Relaxed point defects in TbBi2O4Cl (P4/mmm)

Each is one defect in a periodic cell, named by the atoms that it adds and removes. Nearby atoms may have rearranged, and its site needn't be the most stable one. Unless it was free, the lattice is the bulk crystal's, which may come from another functional.

O in place of one Bi atom (Bi15Cl8O33Tb8, charge -5), relaxed in r2SCAN:
64
Lattice="-7.7351 -7.7351 0 7.7351 -7.7351 0 0 -7.7351 8.989" pbc="T T T"
Tb 0.075 -11.632 0.011
Tb -7.659 -7.706 0.012
Tb 0.016 -7.742 0.005
Tb 0.016 -3.864 0.004
O -0.148 -13.536 1.166
O 1.962 -11.381 1.164
O -5.773 -7.959 1.165
O -3.663 -5.802 1.217
O -3.779 -9.694 1.33
O 3.957 -9.644 1.33
O 1.975 -7.693 1.318
O 1.975 -3.91 1.317
O -1.899 -11.562 1.399
O -0.011 -9.623 1.364
O 5.839 -7.776 1.4
O -1.895 -7.74 1.359
O 0.015 -5.802 1.44
O 3.944 -5.802 1.43
O -1.895 -3.863 1.358
O -0.01 -1.982 1.365
Bi 1.981 -9.718 2.41
Bi -5.753 -9.621 2.411
Bi -1.767 -13.537 2.468
Bi 5.823 -9.694 2.484
Bi -1.913 -9.645 2.486
Bi -1.999 -5.802 2.467
Bi 1.971 -5.802 2.471
Cl 0.052 -16.121 4.289
Cl 0.055 -10.949 4.285
Cl -3.793 -15.476 4.477
Cl -3.79 -11.601 4.478
Cl 3.88 -11.574 4.492
Cl -3.853 -7.765 4.493
Cl 0.019 -7.61 4.475
Cl 0.018 -3.994 4.474
O -0.043 -13.531 5.142
Bi 1.73 -13.536 6.324
Bi 1.958 -17.397 6.442
Bi -5.769 -13.537 6.399
Bi -1.771 -13.539 6.403
Bi 1.957 -9.677 6.443
Bi -1.903 -17.404 6.469
Bi 5.813 -13.537 6.502
Bi -1.902 -9.67 6.468
O 0.046 -21.272 7.516
O 1.928 -19.328 7.477
O -5.806 -15.48 7.476
O 1.93 -15.478 7.543
O 1.927 -11.599 7.539
O -1.88 -19.303 7.582
O -3.854 -17.42 7.561
O 0.036 -17.394 7.56
O 3.883 -17.392 7.56
O -1.884 -15.508 7.567
O 5.856 -15.505 7.582
O -4.017 -13.536 7.61
O -1.881 -11.572 7.563
O 0.036 -9.679 7.563
O 4.044 -13.537 7.711
O 0.004 -13.54 7.76
Tb -3.889 -15.399 8.978
Tb 3.914 -15.45 8.957
Tb -3.889 -11.675 8.978
Tb 3.915 -11.625 8.957

O in place of one Bi atom (Bi15Cl8O33Tb8, charge -2, atomic moments summing to 0.9 μB), loosely relaxed in r2SCAN:
64
Lattice="-7.7351 -7.7351 0 7.7351 -7.7351 0 0 -7.7351 8.989" pbc="T T T"
Tb 0.044 -11.582 0.003
Tb -7.691 -7.756 0.002
Tb -3.781 -11.579 0.071
Tb 3.87 -11.638 0.069
Tb 3.954 -7.761 0.071
Tb -3.865 -7.701 0.069
Tb 0.032 -7.739 0.052
Tb 0.032 -3.865 0.051
O -1.207 -13.537 0.421
O 1.95 -11.371 1.175
O -5.785 -7.969 1.174
O 0.046 -13.537 1.275
O -3.665 -5.802 1.255
O -0.019 -9.631 1.446
O -1.882 -7.751 1.439
O 1.98 -7.753 1.432
O 0.032 -5.802 1.415
O -1.881 -3.854 1.439
O 1.981 -3.852 1.432
O -0.018 -1.974 1.446
O -3.773 -9.669 1.469
O 3.963 -9.671 1.469
O 3.863 -5.803 1.466
O -1.899 -11.508 1.557
O 5.836 -7.832 1.557
Bi -1.97 -13.538 2.53
Bi 1.965 -9.748 2.475
Bi -5.77 -9.591 2.475
Bi -1.986 -5.803 2.505
Bi 1.918 -5.803 2.539
Bi 5.847 -9.714 2.611
Bi -1.889 -9.625 2.611
Cl -3.793 -15.445 4.516
Cl -3.794 -11.629 4.516
Cl 0.034 -15.491 4.621
Cl 3.931 -15.487 4.637
Cl -7.652 -11.613 4.553
Cl 0.035 -11.584 4.62
Cl 3.93 -11.587 4.635
Cl 0.084 -7.726 4.554
Bi -5.708 -13.536 6.426
Bi -1.896 -17.379 6.512
Bi 1.991 -17.378 6.515
Bi -1.856 -13.537 6.52
Bi 2.013 -13.537 6.531
Bi 5.847 -13.537 6.535
Bi -1.896 -9.695 6.512
Bi 1.992 -9.695 6.515
O 0.137 -21.271 7.454
O 1.989 -19.35 7.519
O -5.746 -15.458 7.518
O -1.896 -19.298 7.608
O -3.825 -17.402 7.647
O 0.062 -17.386 7.627
O 3.909 -17.406 7.647
O -1.877 -15.46 7.64
O 5.839 -15.511 7.609
O -3.819 -13.536 7.566
O 0.068 -13.537 7.638
O -1.877 -11.614 7.64
O 0.062 -9.688 7.626
O 2.003 -15.461 7.67
O 3.935 -13.537 7.691
O 2.004 -11.613 7.669

O in place of one Bi atom (Bi15Cl8O33Tb8, charge -4, atomic moments summing to 0.9 μB), loosely relaxed in r2SCAN:
64
Lattice="-7.7351 -7.7351 0 7.7351 -7.7351 0 0 -7.7351 8.989" pbc="T T T"
Tb -3.837 -11.587 0.006
Tb 0.042 -11.642 0.004
Tb 3.898 -7.765 0.014
Tb -7.692 -7.7 0.001
O -0.231 -13.538 1.13
O 1.934 -11.389 1.142
O -5.802 -7.942 1.142
O -3.669 -5.803 1.144
O -1.951 -11.555 1.403
O -3.835 -9.68 1.367
O 3.912 -9.667 1.393
O -0.04 -9.647 1.393
O -1.917 -7.762 1.357
O 5.793 -7.786 1.406
O 1.941 -7.749 1.384
O 0.002 -5.806 1.362
O 3.892 -5.806 1.396
O 1.94 -3.868 1.363
O -1.909 -3.842 1.365
O -0.033 -1.964 1.375
Bi -1.83 -13.538 2.448
Bi 1.935 -9.772 2.443
Bi -5.799 -9.576 2.427
Bi -2.027 -5.805 2.425
Bi -1.942 -9.654 2.513
Bi 5.809 -9.686 2.519
Bi 1.936 -5.804 2.462
Cl -0.189 -15.759 4.522
O 1.611 -13.35 4.494
Cl -3.888 -11.607 4.481
Cl -0.295 -11.263 4.477
Cl 0.018 -7.697 4.479
Cl 3.862 -7.735 4.484
Cl 0.032 -3.91 4.479
Cl 4.089 -11.455 4.554
Cl -3.722 -7.863 4.568
Bi -5.797 -13.54 6.348
Bi -1.915 -13.542 6.444
Bi -1.928 -17.411 6.464
Bi 1.939 -17.412 6.47
Bi 1.948 -13.546 6.474
Bi 5.81 -13.542 6.478
Bi -1.934 -9.668 6.469
Bi 1.939 -9.678 6.453
O -3.877 -13.539 7.45
O 0.04 -21.275 7.475
O 1.938 -19.374 7.474
O -5.798 -15.45 7.46
O -1.922 -19.342 7.592
O -3.877 -17.408 7.578
O 0.006 -17.412 7.584
O 3.868 -17.417 7.594
O -1.923 -15.458 7.568
O 1.943 -15.543 7.634
O 5.816 -15.474 7.598
O -0.01 -13.545 7.589
O -1.918 -11.623 7.568
O 1.945 -11.579 7.592
O 0.017 -9.68 7.574
O 3.951 -13.544 7.653
Tb -0.01 -15.494 8.987
Tb -3.908 -15.428 8.982
Tb -3.905 -11.65 8.988
Tb -0.009 -11.594 8.982

Cl in place of one Tb atom (Bi16Cl9O32Tb7, charge +2, atomic moments summing to 1.7 μB), loosely relaxed in r2SCAN:
64
Lattice="-7.7351 -7.7351 0 7.7351 -7.7351 0 0 -7.7351 8.989" pbc="T T T"
Tb -0.01 -7.747 0.012
Tb 0.013 -3.957 0.05
Tb -3.856 -3.875 0.007
Tb 3.865 -3.878 0.004
Tb 3.777 -7.71 0.052
O -0.018 -13.449 1.438
O -1.968 -11.6 1.364
O 1.947 -11.604 1.37
O -3.877 -9.68 1.362
O 0.004 -9.679 1.388
O 3.853 -9.669 1.381
O -5.757 -7.734 1.396
O -1.94 -7.734 1.387
O 1.923 -7.738 1.417
O 5.75 -7.74 1.396
O -3.869 -5.785 1.374
O 0.002 -5.811 1.411
O 3.843 -5.802 1.395
O -1.931 -3.873 1.383
O 1.918 -3.873 1.403
O -0.011 -1.959 1.378
Bi 1.873 -13.571 2.421
Bi -1.883 -13.515 2.486
Bi -1.926 -9.665 2.47
Bi 1.909 -9.688 2.512
Bi 5.765 -9.694 2.508
Bi -5.792 -9.622 2.454
Bi -1.954 -5.826 2.507
Bi 1.932 -5.81 2.53
Cl 0.024 -15.45 4.499
Cl -0.032 -11.591 4.533
Cl 3.864 -11.58 4.529
Cl 7.704 -11.592 4.504
Cl -3.855 -7.78 4.533
Cl 3.856 -7.784 4.527
Cl 0.004 -7.726 4.503
Cl -3.799 -11.517 4.61
Bi -2.169 -9.892 6.262
Bi -1.89 -17.357 6.449
Bi 5.852 -13.35 6.414
Bi 2.104 -9.609 6.437
Bi 1.875 -17.387 6.478
Bi -5.836 -13.556 6.535
Bi -1.917 -13.592 6.468
Bi 1.946 -13.525 6.497
O -0.023 -21.146 7.487
O 3.889 -17.357 7.536
O -5.725 -15.477 7.543
O -1.891 -11.581 7.53
O -1.958 -19.284 7.557
O 1.968 -19.305 7.623
O -3.823 -17.402 7.56
O -0.007 -17.402 7.605
O -1.92 -15.474 7.603
O 1.924 -15.467 7.613
O 3.926 -13.578 7.593
O -3.827 -13.512 7.608
O 0.004 -13.543 7.613
O 1.886 -11.528 7.601
O 5.961 -15.534 7.746
O -0.09 -9.504 7.749
Cl -0.589 -8.307 8.7
Tb 0.005 -19.37 8.986
Tb -3.877 -15.451 8.981

Cl in place of one Tb atom (Bi16Cl9O32Tb7, charge -2), loosely relaxed in r2SCAN:
64
Lattice="-7.7351 -7.7351 0 7.7351 -7.7351 0 0 -7.7351 8.989" pbc="T T T"
Tb -3.869 -11.589 0.007
Tb 0.007 -11.643 0.002
Tb -0.001 -7.735 0.008
Tb -3.875 -3.884 0.006
Tb 0.007 -3.83 0.001
Tb 3.884 -7.737 0.118
O -1.954 -11.548 1.347
O -1.957 -3.924 1.345
O 1.928 -11.631 1.38
O -3.887 -9.659 1.374
O 0.018 -9.657 1.381
O 3.834 -9.742 1.378
O -5.807 -7.74 1.397
O -1.948 -7.735 1.354
O 1.959 -7.737 1.43
O -3.89 -5.815 1.373
O 0.017 -5.812 1.381
O 3.836 -5.731 1.377
O 1.931 -3.842 1.379
O -0.056 -13.374 1.547
O -0.052 -2.104 1.556
O 5.454 -7.737 1.781
Bi 1.862 -13.598 2.492
Bi -1.966 -9.661 2.459
Bi 1.93 -9.712 2.494
Bi -5.867 -9.614 2.494
Bi -1.97 -5.809 2.461
Bi 1.932 -5.762 2.492
Bi -1.94 -13.509 2.564
Bi 5.793 -9.7 2.565
Cl -0.025 -15.473 4.506
Cl 3.877 -11.663 4.516
Cl -0.013 -11.625 4.463
Cl 7.726 -11.586 4.478
Cl -3.862 -11.547 4.517
Cl -3.83 -7.738 4.522
Cl 0.022 -7.737 4.494
Cl -3.891 -15.47 4.563
Bi -5.783 -13.549 6.426
Bi 5.85 -13.412 6.408
Bi -1.892 -9.802 6.405
Bi 1.958 -9.668 6.419
Bi -1.942 -17.377 6.494
Bi 1.979 -17.388 6.53
Bi -1.944 -13.565 6.495
Bi 1.982 -13.555 6.527
O 0.026 -20.972 7.34
O 0.025 -10 7.313
O -5.649 -15.478 7.373
O -1.978 -19.311 7.573
O 2.006 -19.271 7.613
O -3.855 -17.419 7.604
O -0.009 -17.398 7.596
O 3.95 -17.319 7.602
O -1.938 -15.469 7.613
O 5.949 -15.473 7.607
O 3.955 -13.625 7.601
O -3.863 -13.527 7.604
O -0.008 -13.539 7.595
O 2.013 -11.673 7.616
O -1.988 -11.633 7.576
O 1.939 -15.469 7.677
Cl 7.245 -15.497 8.712
Tb -3.974 -15.473 8.958

Cl in place of one Tb atom (Bi16Cl9O32Tb7, charge +1, atomic moments summing to 0.9 μB), loosely relaxed in r2SCAN:
64
Lattice="-7.7351 -7.7351 0 7.7351 -7.7351 0 0 -7.7351 8.989" pbc="T T T"
Tb 0.024 -11.653 0
Tb 3.847 -11.617 0.011
Tb -0.02 -7.749 0.013
Tb 3.852 -3.878 0.005
Tb 3.775 -7.711 0.054
Tb 0.019 -3.957 0.052
O -0.007 -13.453 1.448
O -1.962 -11.601 1.358
O 1.947 -11.598 1.376
O -3.877 -9.692 1.358
O -0.006 -9.679 1.386
O 3.856 -9.665 1.38
O -5.717 -7.731 1.449
O -1.956 -7.736 1.383
O 1.918 -7.738 1.411
O 5.756 -7.744 1.397
O -3.868 -5.775 1.376
O -0.009 -5.815 1.41
O 3.848 -5.807 1.392
O -1.932 -3.871 1.378
O 1.917 -3.884 1.392
O -0.012 -1.961 1.383
Bi 1.878 -13.582 2.497
Bi -1.871 -13.515 2.482
Bi -1.937 -9.664 2.465
Bi 1.904 -9.706 2.506
Bi 5.764 -9.702 2.507
Bi -5.788 -9.599 2.476
Bi -1.976 -5.826 2.501
Bi 1.929 -5.802 2.521
Cl 0.002 -15.463 4.503
Cl -0.051 -11.574 4.548
Cl 3.892 -11.573 4.537
Cl 7.671 -11.596 4.5
Cl -3.845 -7.783 4.544
Cl 3.865 -7.793 4.502
Cl -0.01 -7.737 4.503
Cl -3.782 -11.509 4.606
Bi -2.16 -9.888 6.268
Bi 5.871 -13.351 6.417
Bi 2.115 -9.595 6.413
Bi -1.893 -17.356 6.456
Bi 1.872 -17.396 6.482
Bi -5.824 -13.552 6.473
Bi -1.933 -13.591 6.478
Bi 1.944 -13.521 6.498
O -0.006 -21.146 7.475
O 3.893 -17.349 7.534
O -5.694 -15.475 7.476
O -1.888 -11.574 7.533
O -1.952 -19.289 7.56
O 1.97 -19.294 7.605
O -3.825 -17.413 7.561
O -0.012 -17.4 7.608
O -1.932 -15.474 7.607
O 1.919 -15.467 7.618
O 3.928 -13.584 7.592
O -3.832 -13.5 7.603
O -0.002 -13.545 7.614
O 1.885 -11.537 7.592
O 5.973 -15.53 7.755
O -0.077 -9.5 7.755
Cl -0.569 -8.301 8.707
Tb -3.924 -15.437 8.987

Cl in place of one Tb atom (Bi16Cl9O32Tb7, charge -1, atomic moments summing to 0.9 μB), loosely relaxed in r2SCAN:
64
Lattice="-7.7351 -7.7351 0 7.7351 -7.7351 0 0 -7.7351 8.989" pbc="T T T"
Tb -3.879 -11.598 0.01
Tb 0.016 -11.604 0.005
Tb 3.856 -11.613 0.011
Tb -0.019 -7.738 0.004
Tb 0.016 -3.871 0.004
Tb 3.839 -7.738 0.082
O -1.965 -11.558 1.361
O 1.944 -11.598 1.381
O -3.898 -9.667 1.371
O 0.003 -9.65 1.391
O 3.859 -9.692 1.391
O -5.828 -7.739 1.415
O -1.973 -7.738 1.355
O 1.948 -7.739 1.411
O -3.898 -5.809 1.372
O 0.003 -5.825 1.392
O 3.859 -5.784 1.39
O -1.965 -3.918 1.361
O 1.945 -3.878 1.38
O -0.03 -13.343 1.531
O 5.693 -7.738 1.544
O -0.029 -2.133 1.532
Bi 1.877 -13.583 2.498
Bi -1.913 -13.48 2.536
Bi -1.976 -9.652 2.473
Bi 1.928 -9.696 2.501
Bi 5.822 -9.73 2.535
Bi -5.857 -9.629 2.5
Bi -1.976 -5.824 2.473
Bi 1.929 -5.78 2.5
Cl -0.022 -15.473 4.501
Cl -3.838 -11.564 4.523
Cl -0.044 -11.621 4.491
Cl 3.897 -11.647 4.523
Cl 7.69 -11.59 4.492
Cl -3.833 -7.736 4.512
Cl 0.003 -7.737 4.486
Cl 3.87 -7.739 4.486
Bi -5.806 -13.534 6.436
Bi 5.847 -13.377 6.414
Bi -1.888 -9.834 6.413
Bi 1.929 -9.676 6.437
Bi -1.959 -17.361 6.49
Bi 1.97 -17.384 6.507
Bi -1.96 -13.583 6.49
Bi 1.97 -13.563 6.509
O 0.015 -20.981 7.387
O -5.786 -15.473 7.437
O 0.014 -9.966 7.386
O -1.988 -19.29 7.575
O 2.005 -19.264 7.605
O -3.892 -17.4 7.601
O -0.011 -17.389 7.58
O 3.962 -17.31 7.593
O -1.959 -15.472 7.624
O -0.012 -13.556 7.58
O 3.962 -13.636 7.593
O -3.893 -13.545 7.602
O -1.989 -11.655 7.575
O 2.005 -11.681 7.604
O 1.935 -15.473 7.663
O 6.046 -15.472 7.702
Cl 7.303 -15.474 8.779
Tb -3.99 -15.473 8.973

Cl in place of one Tb atom (Bi16Cl9O32Tb7, charge -3, atomic moments summing to 0.9 μB), loosely relaxed in r2SCAN:
64
Lattice="-7.7351 -7.7351 0 7.7351 -7.7351 0 0 -7.7351 8.989" pbc="T T T"
Tb -3.957 -7.735 0.012
Cl 7.453 -7.63 0.053
O 1.956 -7.747 1.346
O -1.974 -11.596 1.375
O 1.996 -11.585 1.36
O -3.857 -9.689 1.375
O 0.007 -9.689 1.372
O 3.903 -9.67 1.368
O -1.927 -7.747 1.373
O -3.836 -5.787 1.373
O 0.007 -5.812 1.369
O 3.884 -5.807 1.367
O -1.951 -3.887 1.383
O 1.972 -3.896 1.369
O -5.601 -7.725 1.617
O 5.683 -7.729 1.626
O 0.015 -2.181 1.625
O 0.02 -13.212 1.727
Bi 1.969 -5.799 2.45
Bi -1.938 -9.683 2.466
Bi 1.978 -9.688 2.45
Bi -1.929 -5.804 2.468
Bi -1.916 -13.505 2.581
Bi 1.96 -13.544 2.576
Bi -5.8 -9.652 2.553
Bi 5.839 -9.697 2.563
Cl -3.882 -7.749 4.421
Cl -3.865 -15.479 4.505
Cl 0.02 -15.475 4.512
Cl -3.875 -11.633 4.488
Cl 0.018 -11.592 4.532
Cl 3.863 -11.563 4.49
Cl -0.003 -7.74 4.468
Cl 0.015 -3.865 4.475
Bi -5.821 -13.566 6.441
Bi 5.782 -13.511 6.384
Bi -1.939 -9.697 6.396
Bi -1.951 -17.415 6.528
Bi 1.962 -17.438 6.518
Bi -1.941 -13.545 6.525
Bi 1.956 -13.518 6.516
Bi 1.889 -9.632 6.46
O 5.448 -15.47 7.172
O -0.025 -21.014 7.301
O -0.036 -9.883 7.374
O -5.729 -15.459 7.483
O 1.971 -19.36 7.609
O -1.965 -19.302 7.627
O 3.871 -17.467 7.617
O -3.874 -17.394 7.607
O 0.024 -17.419 7.609
O -1.917 -15.481 7.628
O 1.975 -15.48 7.597
O -3.856 -13.553 7.605
O 0.026 -13.551 7.609
O 3.858 -13.482 7.617
O -1.949 -11.655 7.617
O 1.953 -11.592 7.602
Tb 3.981 -15.471 8.948
Tb 0.004 -19.43 8.987
Tb -3.871 -19.328 8.986
Tb 0.022 -15.485 8.982
Tb -3.851 -11.622 8.984
Tb 0.004 -11.532 8.983

Cl in place of one Tb atom (Bi16Cl9O32Tb7, charge +3, atomic moments summing to 0.9 μB), loosely relaxed in r2SCAN:
64
Lattice="-7.7351 -7.7351 0 7.7351 -7.7351 0 0 -7.7351 8.989" pbc="T T T"
Cl 7.108 -8.289 0.041
Tb 3.74 -7.697 0.041
O -0.475 -1.804 0.95
O 5.961 -7.658 1.272
O 0.032 -13.406 1.438
O -1.941 -11.578 1.369
O 1.984 -11.575 1.373
O -3.797 -9.679 1.439
O 0.016 -9.679 1.371
O 3.879 -9.616 1.414
O -5.801 -7.82 1.436
O -1.912 -7.742 1.382
O 1.91 -7.733 1.428
O -3.869 -5.815 1.359
O 0.015 -5.791 1.361
O 3.838 -5.786 1.385
O -1.928 -3.883 1.449
O 1.84 -3.712 1.4
Bi 1.906 -13.593 2.426
Bi -1.858 -13.422 2.494
Bi 1.876 -9.672 2.531
Bi -1.855 -9.636 2.519
Bi -1.924 -5.855 2.506
Bi 1.916 -5.772 2.513
Bi 5.588 -9.824 2.63
Bi -5.57 -9.616 2.6
Cl 3.952 -11.526 4.404
Cl 3.868 -7.736 4.449
Cl 0.02 -15.424 4.495
Cl -0.032 -11.6 4.521
Cl 7.671 -11.57 4.496
Cl -3.801 -11.532 4.536
Cl -3.846 -7.798 4.46
Cl 0.036 -7.712 4.479
Bi -1.953 -13.597 6.436
Bi 5.843 -13.294 6.378
Bi -2.022 -9.869 6.389
Bi 1.893 -17.402 6.463
Bi -1.929 -17.321 6.466
Bi 1.953 -13.563 6.454
Bi 1.982 -9.599 6.514
Bi -5.873 -13.57 6.552
O -0.1 -21.24 7.536
O -1.959 -19.257 7.547
O 3.862 -17.392 7.538
O -0.001 -13.56 7.539
O 1.92 -19.341 7.615
O -3.869 -17.399 7.62
O -0.008 -17.377 7.583
O -1.951 -15.451 7.611
O 1.942 -15.456 7.609
O -5.722 -15.434 7.571
O 4.016 -13.631 7.571
O -3.856 -13.495 7.596
O 1.954 -11.652 7.59
O -1.897 -11.614 7.572
O 0.043 -9.569 7.659
O 5.922 -15.902 8.035
Tb 0.037 -11.715 8.919
Tb 0.009 -19.341 8.978
Tb -3.883 -15.46 8.988
Tb -0.005 -15.472 8.979
Tb -3.878 -11.617 8.978
Tb 3.861 -11.602 8.981

Cl in place of one Bi atom (Bi15Cl9O32Tb8, charge +2), loosely relaxed in r2SCAN:
64
Lattice="-7.7351 -7.7351 0 7.7351 -7.7351 0 0 -7.7351 8.989" pbc="T T T"
O -3.277 -5.802 0.961
O -1.985 -11.694 1.343
O 5.751 -7.647 1.341
O -0.03 -5.801 1.323
O 0.176 -9.894 1.422
O 3.735 -9.754 1.397
O -4.002 -9.586 1.394
O -1.805 -7.937 1.397
O 1.873 -7.725 1.447
O 3.718 -5.803 1.414
O 1.872 -3.878 1.447
O -1.803 -3.666 1.397
O 0.179 -1.709 1.419
O 2.096 -14.763 1.642
O 0.106 -13.539 1.553
O 2.091 -12.307 1.647
Cl 1.487 -13.537 2.22
Bi -1.897 -9.739 2.499
Bi 5.842 -9.6 2.501
Bi -1.889 -5.801 2.455
Bi -2.236 -13.539 2.577
Bi -5.786 -9.822 2.629
Bi 1.949 -9.517 2.625
Bi 1.805 -5.802 2.561
Cl -3.915 -11.668 4.422
Cl 3.816 -7.677 4.426
Cl -0.005 -19.27 4.46
Cl -0.011 -15.454 4.541
Cl -0.007 -11.62 4.541
Cl 3.924 -11.545 4.546
Cl -3.807 -7.792 4.543
Cl -0.002 -7.811 4.459
Bi -1.971 -17.384 6.412
Bi -1.893 -13.538 6.439
Bi 1.918 -13.541 6.427
Bi -1.975 -9.693 6.411
Bi 1.927 -17.418 6.501
Bi 5.706 -13.537 6.46
Bi 1.927 -9.658 6.509
Bi -5.857 -13.536 6.551
O -3.901 -13.537 7.437
O -1.991 -19.303 7.544
O 5.743 -15.508 7.543
O -3.858 -17.377 7.57
O -0.049 -17.409 7.578
O 3.876 -17.434 7.571
O 1.931 -15.502 7.586
O -1.923 -15.446 7.568
O 0.037 -13.538 7.585
O 3.843 -13.538 7.626
O -1.924 -11.631 7.568
O 1.932 -11.577 7.585
O -0.052 -9.668 7.574
O -0.114 -21.272 7.685
O 1.903 -19.349 7.742
O -5.831 -15.46 7.739
Tb -0.137 -19.283 8.836
Tb -0.137 -7.793 8.833
Tb -0.002 -15.484 8.943
Tb -3.748 -15.432 8.927
Tb -3.748 -11.643 8.928
Tb -0.002 -11.591 8.941
Tb 3.813 -15.506 8.952
Tb 3.813 -11.57 8.952

Cl in place of one Bi atom (Bi15Cl9O32Tb8, charge -2), loosely relaxed in r2SCAN:
64
Lattice="-7.7351 -7.7351 0 7.7351 -7.7351 0 0 -7.7351 8.989" pbc="T T T"
Tb -0.037 -7.743 0.014
Tb -0.037 -3.862 0.013
O 1.968 -11.224 1.041
O -5.767 -8.119 1.037
O -3.633 -5.803 1.111
O -1.858 -11.749 1.364
O -3.758 -9.777 1.405
O -0.076 -9.667 1.409
O 3.977 -9.563 1.404
O -1.936 -7.797 1.438
O 1.903 -7.746 1.377
O 5.878 -7.591 1.364
O -0.045 -5.803 1.368
O 3.82 -5.803 1.446
O 1.903 -3.86 1.377
O -1.937 -3.809 1.439
O -0.078 -1.938 1.408
O 0.225 -13.536 1.58
Bi 1.957 -9.702 2.434
Bi -5.778 -9.639 2.432
Bi -1.916 -9.686 2.537
Bi 5.819 -9.655 2.536
Bi -2.049 -5.803 2.461
Bi 1.867 -5.803 2.491
Bi -1.979 -13.538 2.563
Cl 1.455 -13.542 2.731
Cl -3.899 -11.641 4.484
Cl 3.892 -11.571 4.547
Cl 7.701 -11.592 4.51
Cl -3.846 -7.768 4.546
Cl -0.034 -7.749 4.51
Cl 3.836 -7.699 4.485
Cl -0.132 -15.604 4.702
Cl -0.13 -11.472 4.7
Bi -5.823 -13.537 6.391
Bi -1.945 -17.404 6.476
Bi 1.931 -17.385 6.466
Bi -1.933 -13.537 6.464
Bi 1.916 -13.538 6.477
Bi 5.814 -13.538 6.513
Bi -1.945 -9.67 6.476
Bi 1.932 -9.691 6.467
O 1.922 -19.363 7.452
O -5.813 -15.447 7.451
O -3.91 -13.536 7.455
O -1.936 -19.32 7.601
O -3.894 -17.423 7.589
O 0.01 -17.401 7.608
O 3.84 -17.388 7.588
O -1.934 -15.471 7.594
O 5.798 -15.49 7.601
O 1.93 -15.444 7.614
O -0.012 -13.537 7.602
O 3.878 -13.537 7.605
O -1.934 -11.602 7.594
O 1.929 -11.632 7.614
O 0.009 -9.673 7.607
O -0.019 -21.273 7.685
Tb -3.854 -19.344 8.986
Tb 0.067 -19.296 8.962
Tb 3.881 -15.467 8.986
Tb -3.881 -15.445 8.971
Tb -3.881 -11.63 8.972
Tb 0.066 -7.78 8.96

Cl in place of one Bi atom (Bi15Cl9O32Tb8, charge -4), relaxed in r2SCAN:
64
Lattice="-7.7351 -7.7351 0 7.7351 -7.7351 0 0 -7.7351 8.989" pbc="T T T"
Tb -3.861 -11.59 0.001
Tb -0.023 -7.751 0.004
Tb 3.876 -7.754 0.003
Tb -0.021 -3.858 0.001
O -0.273 -13.537 1.081
O 1.925 -11.339 1.083
O -5.81 -7.983 1.097
O -3.628 -5.801 1.094
O -1.962 -11.557 1.405
O -3.833 -9.686 1.399
O -0.056 -9.653 1.408
O 3.91 -9.656 1.405
O -1.93 -7.78 1.402
O 1.926 -7.755 1.385
O 5.778 -7.785 1.405
O -0.022 -5.805 1.386
O 3.878 -5.805 1.383
O 1.926 -3.857 1.381
O -1.924 -3.826 1.4
O -0.051 -1.953 1.4
Bi -1.834 -13.538 2.436
Bi 1.926 -9.777 2.439
Bi -5.81 -9.56 2.437
Bi -2.053 -5.802 2.438
Bi -1.944 -9.67 2.532
Bi 5.795 -9.672 2.534
Bi 1.925 -5.802 2.464
Cl 1.94 -13.527 3.545
Cl -3.887 -11.618 4.484
Cl 0.005 -7.721 4.485
Cl 3.851 -7.726 4.487
Cl 0.008 -3.891 4.483
Cl -0.209 -15.681 4.673
Cl -0.216 -11.39 4.668
Cl 4.075 -11.398 4.676
Cl -3.671 -7.938 4.677
Bi -5.807 -13.537 6.327
Bi 1.922 -13.54 6.427
Bi -1.942 -17.402 6.483
Bi 1.925 -17.402 6.468
Bi -1.94 -13.538 6.467
Bi 5.791 -13.539 6.473
Bi -1.942 -9.673 6.481
Bi 1.925 -9.672 6.47
O 0.028 -21.272 7.448
O 1.926 -19.376 7.45
O -3.908 -13.538 7.449
O -5.81 -15.436 7.453
O -1.943 -19.354 7.603
O -3.891 -17.405 7.601
O 0.004 -17.404 7.603
O 3.844 -17.406 7.603
O -1.94 -15.457 7.602
O 1.925 -15.495 7.606
O 5.793 -15.457 7.604
O -0.032 -13.539 7.61
O 3.875 -13.54 7.601
O -1.94 -11.618 7.6
O 1.926 -11.584 7.601
O 0.004 -9.673 7.601
Tb 0.029 -19.375 8.974
Tb -7.703 -15.435 8.976
Tb -3.915 -15.432 8.979
Tb -3.913 -11.642 8.977

Cl in place of one Bi atom (Bi15Cl9O32Tb8, charge -1, atomic moments summing to 0.9 μB), loosely relaxed in r2SCAN:
64
Lattice="-7.7351 -7.7351 0 7.7351 -7.7351 0 0 -7.7351 8.989" pbc="T T T"
Tb -0.045 -7.724 0.005
Tb -0.045 -3.881 0.005
O 1.948 -11.153 1.028
O -5.788 -8.187 1.03
O -3.898 -5.802 1.314
O -1.82 -11.777 1.384
O -3.747 -9.793 1.403
O -0.113 -9.617 1.396
O 3.989 -9.548 1.403
O -2.001 -7.716 1.419
O 1.903 -7.728 1.367
O 5.915 -7.563 1.385
O -0.059 -5.803 1.397
O -2 -3.891 1.42
O 1.904 -3.878 1.367
O -0.113 -1.988 1.396
O 3.813 -5.803 1.464
O 0.441 -13.537 1.567
Bi -5.794 -9.689 2.441
Bi 1.941 -9.652 2.44
Bi -1.926 -9.673 2.535
Bi 5.81 -9.668 2.535
Bi -2.056 -5.804 2.529
Bi 1.841 -5.803 2.512
Bi -2.062 -13.537 2.6
Cl 1.717 -13.537 2.564
Cl -3.875 -15.425 4.478
Cl -3.875 -11.651 4.478
Cl 3.906 -11.573 4.547
Cl 7.698 -11.61 4.504
Cl -3.83 -7.766 4.547
Cl -0.036 -7.732 4.504
Cl -0.074 -15.528 4.619
Cl -0.073 -11.546 4.62
Bi -5.816 -13.537 6.43
Bi -1.946 -17.397 6.472
Bi 1.928 -17.369 6.457
Bi -1.944 -13.537 6.475
Bi 1.92 -13.538 6.467
Bi 5.82 -13.539 6.52
Bi -1.946 -9.677 6.471
Bi 1.929 -9.706 6.459
O 1.922 -19.35 7.456
O -5.813 -15.46 7.456
O -1.933 -19.307 7.596
O -3.894 -17.425 7.587
O 0.01 -17.386 7.593
O 3.841 -17.386 7.586
O -1.945 -15.476 7.596
O 5.802 -15.503 7.598
O 1.933 -15.439 7.615
O -3.893 -13.537 7.564
O -0.019 -13.538 7.593
O 3.888 -13.538 7.61
O -1.944 -11.598 7.596
O 1.933 -11.637 7.615
O 0.01 -9.689 7.593
O -0.013 -21.273 7.702
Tb 0.055 -19.267 8.949
Tb 0.055 -7.809 8.949
Tb 3.828 -19.319 8.966
Tb -3.908 -15.491 8.966
Tb 3.884 -15.461 8.979
Tb 3.884 -11.616 8.978
